Relaxed crystal structures

La2WO6 (Pmn21), relaxed in r2SCAN:
{"group": "Pmn2_1", "cell": {"a": 16.578, "b": 8.89, "c": 5.529}, "sites": [["La", "2a", 0, 0.0371, 0], ["La", "2a", 0, 0.7106, 0.4158], ["La", "4b", 0.1598, 0.0059, 0.5065], ["La", "4b", 0.1811, 0.3411, 0.0371], ["W", "2a", 0, 0.2492, 0.5205], ["W", "4b", 0.1682, 0.7299, 0.989], ["O", "2a", 0, 0.0077, 0.5414], ["O", "2a", 0, 0.4482, 0.5373], ["O", "4b", 0.0794, 0.2117, 0.2743], ["O", "4b", 0.0837, 0.2139, 0.7565], ["O", "4b", 0.0957, 0.874, 0.17], ["O", "4b", 0.0996, 0.7709, 0.7283], ["O", "4b", 0.1108, 0.5828, 0.1494], ["O", "4b", 0.2296, 0.572, 0.8593], ["O", "4b", 0.2416, 0.798, 0.231], ["O", "4b", 0.2449, 0.8608, 0.7701]]}
